Relaxed structures: P63/mmc LiO(0001) on I-42d CuGaSe2(101)

8 cells of LiO(0001) on 2 of CuGaSe2(101), with [01-10] along [010]; the film is strained by +4.2% and −0.2% in the plane and +0.0% along its normal. The learned potential PET-MAD placed the film on the substrate, for up to three pairs of terminations. DFT then relaxed up to 6 Å on each side of the interface, with the rest of the substrate held and the rest of the film rigid, and the same atoms of each slab alone.

The interface (20 Cu, 20 Ga, 80 Li, 80 O and 40 Se atoms), relaxed in r2SCAN+rVV10:
240
Lattice="5.5943 0 0 0 12.3769 0 0 0 57.6" pbc="T T F"
Se 4.212 5.305 6.939
Se 1.415 11.493 6.939
Se 1.314 2.914 7.95
Se 4.111 9.103 7.95
Ga 2.404 0.838 8.128
Ga 5.201 7.027 8.128
Ga 2.785 4.657 8.724
Ga 5.582 10.845 8.724
Se 4.281 0.423 9.503
Se 1.484 6.612 9.503
Cu 0.112 2.336 9.944
Cu 2.91 8.524 9.944
Se 4.198 4.105 10.641
Se 1.401 10.294 10.641
Cu 5.562 5.978 11.257
Cu 2.765 12.167 11.257
Se 1.393 1.666 11.875
Se 4.191 7.855 11.875
Ga 2.797 3.527 12.516
Ga 0 9.715 12.516
Se 1.377 5.39 13.14
Se 4.174 11.579 13.14
Ga 0 1.065 13.763
Ga 2.797 7.253 13.763
Se 4.196 2.938 14.406
Se 1.399 9.126 14.406
Cu 0 4.791 15.011
Cu 2.797 10.98 15.011
Se 1.42 0.466 15.635
Se 4.217 6.654 15.635
Cu 2.797 2.329 16.259
Cu 0 8.518 16.259
Se 1.399 4.183 16.863
Se 4.196 10.371 16.863
Ga 2.797 6.055 17.506
Ga 0 12.244 17.506
Se 4.174 1.73 18.13
Se 1.377 7.919 18.13
Ga 0 3.593 18.754
Ga 2.797 9.782 18.754
Se 4.196 5.466 19.397
Se 1.399 11.655 19.397
Cu 2.797 1.131 20.001
Cu 0 7.32 20.001
Se 1.42 2.994 20.625
Se 4.217 9.183 20.625
Cu 2.797 4.858 21.249
Cu 0 11.046 21.249
Se 4.196 0.523 21.853
Se 1.399 6.711 21.853
Ga 0 2.396 22.496
Ga 2.797 8.584 22.496
Se 4.174 4.259 23.12
Se 1.377 10.447 23.12
Ga 0 6.122 23.744
Ga 2.797 12.31 23.744
Se 1.399 1.806 24.387
Se 4.196 7.995 24.387
Cu 2.797 3.66 24.992
Cu 0 9.848 24.992
Se 1.42 5.523 25.615
Se 4.217 11.711 25.615
Cu 0.002 1.187 26.236
Cu 2.816 7.357 26.233
Se 4.211 3.047 26.826
Se 1.439 9.23 26.792
Ga 0.052 4.862 27.523
Ga 2.817 11.099 27.483
Se 1.44 0.628 28.06
Se 4.218 6.757 28.064
Ga 0.105 8.578 28.704
Ga 2.852 2.541 28.76
Se 4.315 10.489 29.329
Se 1.355 4.295 29.477
Cu 2.413 6.449 29.514
Cu 5.382 0.296 29.617
Cu 2.789 8.997 30.075
Se 3.792 1.544 30.708
Se 1.006 7.871 30.814
Cu 5.339 2.005 32.308
Li 2.452 0.313 32.607
Li 2.547 3.328 32.604
Li 2.373 6.462 32.702
Li 2.313 9.543 32.695
O 3.255 11.108 33.341
O 0.663 0.393 33.375
O 0.74 3.325 33.364
O 3.309 4.917 33.37
O 3.26 8.015 33.374
O 3.429 1.818 33.543
O 0.662 6.442 33.541
O 0.628 9.585 33.546
Li 4.438 0.131 34.046
Li 4.439 6.496 33.975
Li 4.404 9.54 33.963
Li 4.39 3.489 34.198
Li 1.446 4.898 34.239
Li 1.426 11.136 34.229
Li 1.416 8.016 34.272
Li 1.581 1.823 34.371
O 0.588 0.318 34.922
O 0.579 3.322 34.905
O 3.328 4.931 34.897
O 3.364 8.013 34.895
O 3.334 11.108 34.866
O 3.382 1.849 35.068
O 0.616 6.447 35.065
O 0.613 9.581 35.069
Li 2.489 6.486 36.042
Li 2.488 9.55 36.04
Li 2.547 0.251 36.108
Li 5.212 1.792 36.064
Li 2.514 3.395 36.13
Li 5.283 4.993 36.125
Li 5.258 8.02 36.078
Li 5.28 11.044 36.11
O 4.393 0.263 37.211
O 1.604 1.822 37.213
O 4.392 3.376 37.21
O 1.595 4.911 37.213
O 4.39 6.464 37.214
O 1.599 8.01 37.217
O 4.39 9.558 37.213
O 1.599 11.111 37.212
Li 0.647 0.275 37.973
Li 3.444 1.822 37.973
Li 0.647 3.369 37.973
Li 3.444 4.916 37.973
Li 0.647 6.464 37.973
Li 3.444 8.011 37.973
Li 0.647 9.558 37.973
Li 3.444 11.105 37.973
O 4.393 0.273 38.742
O 1.596 1.82 38.742
O 4.393 3.367 38.742
O 1.596 4.914 38.742
O 4.393 6.461 38.742
O 1.596 8.008 38.742
O 4.393 9.556 38.742
O 1.596 11.103 38.742
Li 2.499 0.275 39.862
Li 5.296 1.822 39.862
Li 2.499 3.369 39.862
Li 5.296 4.917 39.862
Li 2.499 6.464 39.862
Li 5.296 8.011 39.862
Li 2.499 9.558 39.862
Li 5.296 11.105 39.862
O 0.603 0.274 40.981
O 3.4 1.821 40.981
O 0.603 3.369 40.981
O 3.4 4.916 40.981
O 0.603 6.463 40.981
O 3.4 8.01 40.981
O 0.603 9.557 40.981
O 3.4 11.104 40.981
Li 4.351 0.275 41.751
Li 1.554 1.822 41.751
Li 4.351 3.369 41.751
Li 1.554 4.916 41.751
Li 4.351 6.463 41.751
Li 1.554 8.011 41.751
Li 4.351 9.558 41.751
Li 1.554 11.105 41.751
O 0.603 0.278 42.522
O 3.401 1.825 42.522
O 0.603 3.372 42.522
O 3.401 4.919 42.522
O 0.603 6.466 42.522
O 3.401 8.013 42.522
O 0.603 9.56 42.522
O 3.401 11.107 42.522
Li 2.498 0.275 43.642
Li 5.296 1.823 43.642
Li 2.498 3.37 43.642
Li 5.296 4.917 43.642
Li 2.498 6.464 43.642
Li 5.296 8.011 43.642
Li 2.498 9.558 43.642
Li 5.296 11.105 43.642
O 4.394 0.276 44.761
O 1.596 1.823 44.761
O 4.394 3.37 44.761
O 1.596 4.917 44.761
O 4.394 6.464 44.761
O 1.596 8.011 44.761
O 4.394 9.559 44.761
O 1.596 11.106 44.761
Li 0.647 0.275 45.532
Li 3.444 1.822 45.532
Li 0.647 3.369 45.532
Li 3.444 4.916 45.532
Li 0.647 6.464 45.532
Li 3.444 8.011 45.532
Li 0.647 9.558 45.532
Li 3.444 11.105 45.532
O 4.393 0.273 46.301
O 1.596 1.82 46.301
O 4.393 3.367 46.301
O 1.596 4.914 46.301
O 4.393 6.461 46.301
O 1.596 8.008 46.301
O 4.393 9.556 46.301
O 1.596 11.103 46.301
Li 2.466 0.274 47.4
Li 5.301 1.821 47.42
Li 2.466 3.368 47.4
Li 5.301 4.915 47.42
Li 2.466 6.463 47.4
Li 5.301 8.009 47.42
Li 2.466 9.557 47.4
Li 5.301 11.104 47.42
O 3.408 1.82 48.431
O 3.408 4.915 48.431
O 3.408 8.009 48.431
O 3.408 11.103 48.431
O 0.548 0.272 48.591
O 0.548 3.366 48.591
O 0.548 6.461 48.591
O 0.548 9.555 48.591
Li 4.226 0.274 49.177
Li 4.226 3.368 49.177
Li 4.226 6.462 49.177
Li 4.226 9.557 49.177
Li 1.662 1.819 49.481
Li 1.662 4.913 49.481
Li 1.662 8.007 49.481
Li 1.662 11.101 49.481
O 3.478 1.821 49.958
O 3.478 4.915 49.958
O 3.478 8.009 49.958
O 3.478 11.104 49.958
O 0.519 0.272 50.118
O 0.519 3.366 50.118
O 0.519 6.461 50.118
O 0.519 9.555 50.118
Li 5.195 1.819 50.651
Li 5.195 4.914 50.651
Li 5.195 8.008 50.651
Li 5.195 11.102 50.651

The strained slab of P63/mmc LiO(0001) alone (80 Li and 80 O atoms), relaxed in r2SCAN+rVV10:
160
Lattice="5.5943 0 0 0 12.3769 0 0 0 32" pbc="T T F"
Li 2.411 0.211 7.077
Li 2.411 3.305 7.076
Li 2.411 6.4 7.077
Li 2.412 9.494 7.077
O 3.343 1.758 7.595
O 3.342 4.853 7.595
O 3.343 7.947 7.595
O 3.343 11.041 7.595
O 0.692 0.211 7.781
O 0.692 3.306 7.781
O 0.692 6.4 7.781
O 0.692 9.494 7.782
Li 4.473 0.212 8.253
Li 4.472 3.306 8.253
Li 4.473 6.4 8.253
Li 4.473 9.494 8.253
Li 1.417 1.759 8.575
Li 1.417 4.853 8.575
Li 1.417 7.947 8.575
Li 1.417 11.041 8.575
O 3.33 1.759 9.12
O 3.33 4.853 9.12
O 3.33 7.948 9.121
O 3.33 11.042 9.12
O 0.587 0.212 9.303
O 0.587 3.306 9.303
O 0.587 6.4 9.303
O 0.587 9.494 9.303
Li 2.488 0.212 10.328
Li 5.237 1.759 10.345
Li 2.488 3.307 10.327
Li 5.237 4.854 10.345
Li 2.488 6.401 10.328
Li 5.237 7.948 10.345
Li 2.489 9.495 10.328
Li 5.237 11.042 10.345
O 4.378 0.213 11.454
O 1.592 1.76 11.457
O 4.378 3.307 11.454
O 1.592 4.854 11.457
O 4.378 6.401 11.454
O 1.592 7.948 11.457
O 4.378 9.495 11.454
O 1.592 11.043 11.458
Li 0.638 0.213 12.215
Li 3.436 1.76 12.215
Li 0.638 3.307 12.215
Li 3.436 4.854 12.215
Li 0.638 6.402 12.215
Li 3.436 7.949 12.215
Li 0.638 9.496 12.215
Li 3.436 11.043 12.215
O 4.385 0.211 12.984
O 1.588 1.758 12.984
O 4.385 3.305 12.984
O 1.588 4.852 12.984
O 4.385 6.399 12.984
O 1.588 7.947 12.984
O 4.385 9.494 12.984
O 1.588 11.041 12.984
Li 2.491 0.213 14.104
Li 5.288 1.76 14.104
Li 2.491 3.308 14.104
Li 5.288 4.855 14.104
Li 2.491 6.402 14.104
Li 5.288 7.949 14.104
Li 2.491 9.496 14.104
Li 5.288 11.043 14.104
O 0.595 0.212 15.224
O 3.392 1.76 15.224
O 0.595 3.307 15.224
O 3.392 4.854 15.224
O 0.595 6.401 15.224
O 3.392 7.948 15.224
O 0.595 9.495 15.224
O 3.392 11.042 15.224
Li 4.343 0.213 15.993
Li 1.546 1.76 15.993
Li 4.343 3.307 15.993
Li 1.546 4.854 15.993
Li 4.343 6.402 15.993
Li 1.546 7.949 15.993
Li 4.343 9.496 15.993
Li 1.546 11.043 15.993
O 0.595 0.216 16.765
O 3.392 1.763 16.765
O 0.595 3.31 16.765
O 3.392 4.857 16.765
O 0.595 6.404 16.765
O 3.392 7.951 16.765
O 0.595 9.498 16.765
O 3.392 11.046 16.765
Li 2.49 0.214 17.884
Li 5.287 1.761 17.884
Li 2.49 3.308 17.884
Li 5.287 4.855 17.884
Li 2.49 6.402 17.884
Li 5.287 7.949 17.884
Li 2.49 9.496 17.884
Li 5.287 11.043 17.884
O 4.385 0.214 19.003
O 1.588 1.761 19.003
O 4.385 3.308 19.003
O 1.588 4.855 19.003
O 4.385 6.402 19.003
O 1.588 7.949 19.003
O 4.385 9.497 19.003
O 1.588 11.044 19.003
Li 0.638 0.213 19.774
Li 3.436 1.76 19.774
Li 0.638 3.307 19.774
Li 3.436 4.854 19.774
Li 0.638 6.402 19.774
Li 3.436 7.949 19.774
Li 0.638 9.496 19.774
Li 3.436 11.043 19.774
O 4.385 0.211 20.544
O 1.588 1.758 20.544
O 4.385 3.305 20.544
O 1.588 4.852 20.544
O 4.385 6.399 20.544
O 1.588 7.947 20.544
O 4.385 9.494 20.544
O 1.588 11.041 20.544
Li 2.457 0.212 21.642
Li 2.457 3.306 21.642
Li 2.457 6.401 21.642
Li 2.457 9.495 21.642
Li 5.292 1.759 21.662
Li 5.292 4.853 21.662
Li 5.292 7.947 21.662
Li 5.292 11.042 21.662
O 3.4 1.758 22.673
O 3.4 4.853 22.673
O 3.4 7.947 22.673
O 3.4 11.041 22.673
O 0.54 0.21 22.833
O 0.54 3.304 22.833
O 0.54 6.399 22.833
O 0.54 9.493 22.833
Li 4.218 0.212 23.419
Li 4.218 3.306 23.419
Li 4.218 6.401 23.419
Li 4.218 9.495 23.419
Li 1.653 1.757 23.724
Li 1.653 4.851 23.724
Li 1.653 7.945 23.724
Li 1.653 11.04 23.724
O 3.47 1.759 24.2
O 3.47 4.853 24.2
O 3.47 7.948 24.2
O 3.47 11.042 24.2
O 0.511 0.21 24.361
O 0.511 3.305 24.361
O 0.511 6.399 24.361
O 0.511 9.493 24.361
Li 5.186 1.758 24.893
Li 5.186 4.852 24.893
Li 5.186 7.946 24.893
Li 5.186 11.04 24.893

The interface (20 Cu, 20 Ga, 80 Li, 80 O and 40 Se atoms), relaxed in r2SCAN+rVV10:
240
Lattice="5.5943 0 0 0 12.3769 0 0 0 57.6" pbc="T T F"
Se 3.815 1.667 6.914
Se 1.018 7.855 6.914
Cu 5.514 0.382 7.604
Cu 2.717 6.571 7.604
Cu 5.272 2.949 8.2
Cu 2.475 9.137 8.2
Se 4.3 5.226 8.497
Se 1.503 11.415 8.497
Ga 2.882 1.01 9.005
Ga 0.085 7.199 9.005
Se 1.42 2.841 9.75
Se 4.217 9.029 9.75
Ga 2.802 4.752 10.347
Ga 0.004 10.941 10.347
Se 4.192 0.419 10.985
Se 1.395 6.607 10.985
Cu 5.589 2.265 11.589
Cu 2.792 8.454 11.589
Se 4.217 4.126 12.212
Se 1.42 10.314 12.212
Cu 0 5.989 12.836
Cu 2.797 12.177 12.836
Se 1.399 1.654 13.441
Se 4.196 7.842 13.441
Ga 2.797 3.527 14.084
Ga 0 9.715 14.084
Se 1.377 5.39 14.708
Se 4.174 11.579 14.708
Ga 0 1.065 15.331
Ga 2.797 7.253 15.331
Se 4.196 2.938 15.974
Se 1.399 9.126 15.974
Cu 0 4.791 16.579
Cu 2.797 10.98 16.579
Se 1.42 0.466 17.203
Se 4.217 6.654 17.203
Cu 2.797 2.329 17.826
Cu 0 8.518 17.826
Se 1.399 4.183 18.431
Se 4.196 10.371 18.431
Ga 2.797 6.055 19.074
Ga 0 12.244 19.074
Se 4.174 1.73 19.698
Se 1.377 7.919 19.698
Ga 0 3.593 20.322
Ga 2.797 9.782 20.322
Se 4.196 5.466 20.965
Se 1.399 11.655 20.965
Cu 2.797 1.131 21.569
Cu 0 7.32 21.569
Se 1.42 2.994 22.193
Se 4.217 9.183 22.193
Cu 2.797 4.858 22.817
Cu 0 11.046 22.817
Se 4.196 0.523 23.421
Se 1.399 6.711 23.421
Ga 0 2.396 24.064
Ga 2.797 8.584 24.064
Se 4.174 4.259 24.688
Se 1.377 10.447 24.688
Ga 0 6.122 25.312
Ga 2.797 12.31 25.312
Se 1.403 1.8 25.962
Se 4.199 7.982 25.962
Cu 2.801 3.663 26.579
Cu 5.584 9.847 26.59
Se 1.43 5.546 27.175
Se 4.204 11.731 27.182
Cu 0.102 1.123 27.876
Cu 2.951 7.305 27.92
Se 4.289 3.028 28.346
Se 1.522 9.21 28.311
Ga 0.035 4.982 29.082
Ga 2.749 11.198 29.063
Ga 5.141 8.835 29.545
Ga 2.433 2.603 29.75
Se 1.294 0.551 29.874
Se 4.161 6.712 29.911
Se 4.171 10.522 30.824
Se 1.47 4.374 30.878
Li 5.357 0.158 32.761
Li 5.367 3.306 32.797
Li 5.3 6.374 32.82
Li 5.344 9.471 32.925
O 0.667 1.733 33.374
O 0.665 7.909 33.361
O 0.679 11.018 33.447
O 3.629 0.188 33.541
O 3.613 3.292 33.517
O 0.641 4.835 33.524
O 3.594 6.379 33.582
O 3.622 9.48 33.637
Li 1.808 0.196 34.033
Li 1.797 3.272 34.068
Li 1.783 6.401 34.065
Li 1.81 9.467 34.065
Li 4.38 1.741 34.303
Li 4.358 4.833 34.361
Li 4.348 7.916 34.377
Li 4.378 11.037 34.376
O 0.688 1.75 34.901
O 0.672 7.941 34.889
O 3.524 3.281 35.042
O 0.672 4.857 35.04
O 0.7 11.03 34.968
O 3.536 0.204 35.064
O 3.516 6.377 35.104
O 3.541 9.476 35.155
Li 5.438 0.207 36.116
Li 2.595 1.739 36.131
Li 5.428 3.299 36.126
Li 2.547 4.847 36.137
Li 5.421 6.378 36.136
Li 5.421 9.49 36.134
Li 2.571 11.025 36.141
Li 2.594 7.935 36.166
O 1.717 0.2 37.265
O 4.522 1.748 37.269
O 1.716 3.29 37.266
O 4.519 4.84 37.273
O 1.713 6.392 37.268
O 4.52 7.934 37.272
O 1.712 9.48 37.268
O 4.522 11.033 37.273
Li 3.566 0.2 38.028
Li 0.769 1.747 38.028
Li 3.566 3.294 38.028
Li 0.769 4.841 38.028
Li 3.566 6.388 38.028
Li 0.769 7.935 38.028
Li 3.566 9.482 38.028
Li 0.769 11.029 38.028
O 1.718 0.197 38.797
O 4.516 1.744 38.797
O 1.718 3.292 38.797
O 4.516 4.839 38.797
O 1.718 6.386 38.797
O 4.516 7.933 38.797
O 1.718 9.48 38.797
O 4.516 11.027 38.797
Li 5.419 0.2 39.917
Li 2.622 1.747 39.917
Li 5.419 3.294 39.917
Li 2.622 4.841 39.917
Li 5.419 6.388 39.917
Li 2.622 7.935 39.917
Li 5.419 9.482 39.917
Li 2.622 11.029 39.917
O 3.523 0.199 41.036
O 0.726 1.746 41.036
O 3.523 3.293 41.036
O 0.726 4.84 41.036
O 3.523 6.387 41.036
O 0.726 7.934 41.036
O 3.523 9.481 41.036
O 0.726 11.028 41.036
Li 1.677 0.2 41.806
Li 4.474 1.747 41.806
Li 1.677 3.294 41.806
Li 4.474 4.841 41.806
Li 1.677 6.388 41.806
Li 4.474 7.935 41.806
Li 1.677 9.482 41.806
Li 4.474 11.029 41.806
O 3.523 0.202 42.577
O 0.726 1.749 42.577
O 3.523 3.296 42.577
O 0.726 4.843 42.577
O 3.523 6.39 42.577
O 0.726 7.938 42.577
O 3.523 9.485 42.577
O 0.726 11.032 42.577
Li 5.418 0.2 43.697
Li 2.621 1.747 43.697
Li 5.418 3.294 43.697
Li 2.621 4.841 43.697
Li 5.418 6.388 43.697
Li 2.621 7.935 43.697
Li 5.418 9.482 43.697
Li 2.621 11.03 43.697
O 1.719 0.2 44.816
O 4.516 1.747 44.816
O 1.719 3.294 44.816
O 4.516 4.841 44.816
O 1.719 6.389 44.816
O 4.516 7.936 44.816
O 1.719 9.483 44.816
O 4.516 11.03 44.816
Li 3.566 0.2 45.587
Li 0.769 1.747 45.587
Li 3.566 3.294 45.587
Li 0.769 4.841 45.587
Li 3.566 6.388 45.587
Li 0.769 7.935 45.587
Li 3.566 9.482 45.587
Li 0.769 11.029 45.587
O 1.718 0.197 46.356
O 4.516 1.744 46.356
O 1.718 3.292 46.356
O 4.516 4.839 46.356
O 1.718 6.386 46.356
O 4.516 7.933 46.356
O 1.718 9.48 46.356
O 4.516 11.027 46.356
Li 5.386 0.199 47.455
Li 2.626 1.745 47.475
Li 5.386 3.293 47.455
Li 2.626 4.839 47.475
Li 5.386 6.387 47.455
Li 2.626 7.934 47.475
Li 5.386 9.481 47.455
Li 2.626 11.028 47.475
O 0.734 1.745 48.486
O 0.734 4.839 48.486
O 0.734 7.933 48.486
O 0.734 11.027 48.486
O 3.468 0.197 48.646
O 3.468 3.291 48.646
O 3.468 6.385 48.646
O 3.468 9.479 48.646
Li 1.551 0.198 49.232
Li 1.551 3.292 49.232
Li 1.551 6.387 49.232
Li 1.551 9.481 49.232
Li 4.581 1.743 49.536
Li 4.581 4.837 49.536
Li 4.581 7.932 49.536
Li 4.581 11.026 49.536
O 0.803 1.745 50.013
O 0.803 4.84 50.013
O 0.803 7.934 50.013
O 0.803 11.028 50.013
O 3.439 0.197 50.173
O 3.439 3.291 50.173
O 3.439 6.385 50.173
O 3.439 9.479 50.173
Li 2.52 1.744 50.706
Li 2.52 4.838 50.706
Li 2.52 7.932 50.706
Li 2.52 11.027 50.706
